Relaxed point defects in Cd2BeO3 (Cmc21)

Each is one defect in a periodic cell, named by the atoms that it adds and removes. Nearby atoms may have rearranged, and its site needn't be the most stable one. Unless it was free, the lattice is the bulk crystal's, which may come from another functional.

Be in place of one O atom (Be13Cd24O35, charge +3, atomic moments summing to 0.6 μB), relaxed in r2SCAN:
72
Lattice="0 0 -9.9438 5.0327 8.6704 0 5.0327 -8.6704 0" pbc="T T T"
O 8.64 -1.065 -9.889
Cd 3.501 3.95 -9.883
O 1.357 -1.056 -9.837
O 3.683 -3.967 -9.695
O 3.642 1.735 -9.677
O 6.375 1.837 -9.651
O 6.409 -4.089 -9.635
O 5.061 -0.541 -9.165
O 4.94 -6.376 -9.052
O 5.012 5.389 -9.147
Cd 1.668 -1.091 -7.673
Cd 8.336 -1.145 -7.747
Be 5.039 -0.863 -7.563
Be 5.036 4.991 -7.565
Be 4.933 -6.627 -7.513
Cd 3.561 -3.88 -7.45
Cd 6.285 2.056 -7.457
Cd 6.645 -3.998 -7.399
Cd 3.288 1.718 -7.439
O 6.376 -1.792 -7.191
O 3.667 -1.712 -7.169
O 3.738 3.983 -7.243
O 6.457 4.196 -7.224
O 4.716 -8.052 -6.842
O 5.023 0.525 -6.702
O 4.984 6.472 -6.674
O 5.016 -5.361 -6.645
Be 4.931 8.105 -5.868
Be 5.044 -4.848 -5.058
Be 5.048 0.879 -5.101
Cd 6.612 -1.817 -4.959
Cd 3.499 3.915 -4.994
Cd 6.701 4.044 -4.965
Be 4.998 6.463 -4.988
Cd 3.438 -1.693 -4.941
O 1.203 -0.958 -4.912
Cd 1.621 1.275 -4.856
O 6.455 -4.017 -4.8
O 3.721 -3.9 -4.771
O 8.779 -1.033 -4.826
Cd 8.406 1.231 -4.808
O 6.375 1.862 -4.844
O 3.699 1.758 -4.703
O 5.014 -6.19 -4.153
O 5.096 -0.446 -4.199
O 5.042 5.214 -4.167
Be 5.009 -6.633 -2.573
Be 5.051 -0.868 -2.627
Be 5.037 4.873 -2.552
Cd 6.617 -4.065 -2.507
Cd 3.526 -3.957 -2.491
Cd 1.522 -1.056 -2.517
Cd 8.446 -1.081 -2.478
Cd 6.508 1.877 -2.499
O 3.621 -1.732 -2.379
O 8.641 1.132 -2.361
Cd 3.509 1.796 -2.419
O 6.379 -1.849 -2.345
O 1.363 1.132 -2.339
O 6.443 4.038 -2.253
O 3.684 3.978 -2.208
O 5.019 6.287 -1.754
O 5.078 0.467 -1.666
O 5.023 -5.327 -1.62
Be 5.009 6.693 -0.176
Cd 6.515 -1.923 -0.1
Cd 3.49 -1.776 -0.119
Be 5.045 0.843 -0.062
Cd 8.409 1.14 -0.131
Cd 1.534 1.157 -0.095
Be 5.015 -4.907 -0.036
Cd 6.607 4.068 -0.002
